Relaxed point defects in Pt2Te (P63/mmc)

Each is one defect in a periodic cell, named by the atoms that it adds and removes. Nearby atoms may have rearranged, and its site needn't be the most stable one. Unless it was free, the lattice is the bulk crystal's, which may come from another functional.

One interstitial Si atom (Pt48SiTe24), relaxed in r2SCAN with the lattice free:
73
Lattice="0 0 8.9321 11.7513 6.7846 0 -11.7513 6.7846 0" pbc="T T T"
Pt 0 2.356 0.721
Pt -9.713 5.61 0.721
Pt 9.712 5.61 0.721
Pt -5.866 5.651 0.749
Pt -1.96 5.667 0.749
Pt 1.959 5.667 0.749
Pt 5.865 5.651 0.749
Pt -3.927 9.042 0.749
Pt 3.926 9.042 0.749
Pt -3.96 2.288 0.763
Pt 3.959 2.288 0.763
Pt 0 8.999 0.763
Te 0 0.002 1.777
Te -1.976 3.419 2.225
Te 1.975 3.419 2.225
Te -7.805 6.789 2.225
Te -3.917 6.787 2.224
Te 3.917 6.787 2.224
Te 7.805 6.789 2.225
Te -1.971 10.153 2.225
Te 1.971 10.153 2.225
Te -5.896 3.406 2.256
Te 5.895 3.406 2.256
Te 0 6.764 2.256
Pt -3.94 2.277 3.694
Pt 0 2.308 3.705
Pt 3.939 2.277 3.694
Pt -9.755 5.634 3.705
Pt 9.754 5.634 3.705
Pt -5.873 5.658 3.717
Pt -1.962 5.658 3.717
Pt 1.961 5.658 3.717
Pt 5.872 5.658 3.717
Pt -3.917 9.045 3.717
Pt 0 9.023 3.694
Pt 3.917 9.045 3.717
Si 0 0.002 4.463
Pt -1.997 1.155 5.22
Pt 1.997 1.155 5.22
Pt -7.812 4.512 5.232
Pt -3.917 4.529 5.209
Pt 3.917 4.529 5.209
Pt 7.812 4.512 5.232
Pt 0 4.551 5.232
Pt -5.873 7.916 5.209
Pt -1.962 7.916 5.209
Pt 1.961 7.916 5.209
Pt 5.872 7.916 5.209
Pt 0 11.266 5.22
Te -5.856 3.383 6.669
Te -1.971 3.421 6.7
Te 1.971 3.421 6.7
Te 5.855 3.383 6.669
Te -7.805 6.784 6.7
Te -3.917 6.787 6.701
Te 0 6.81 6.669
Te 3.917 6.787 6.701
Te 7.805 6.784 6.7
Te -1.976 10.155 6.7
Te 1.975 10.155 6.7
Te 0 0.002 7.148
Pt -2.039 1.179 8.205
Pt 2.038 1.179 8.205
Pt -7.792 4.501 8.163
Pt -3.927 4.531 8.177
Pt 3.926 4.531 8.177
Pt 7.791 4.501 8.163
Pt 0 4.574 8.163
Pt -5.866 7.923 8.177
Pt -1.96 7.906 8.177
Pt 1.959 7.906 8.177
Pt 5.865 7.923 8.177
Pt 0 11.217 8.205
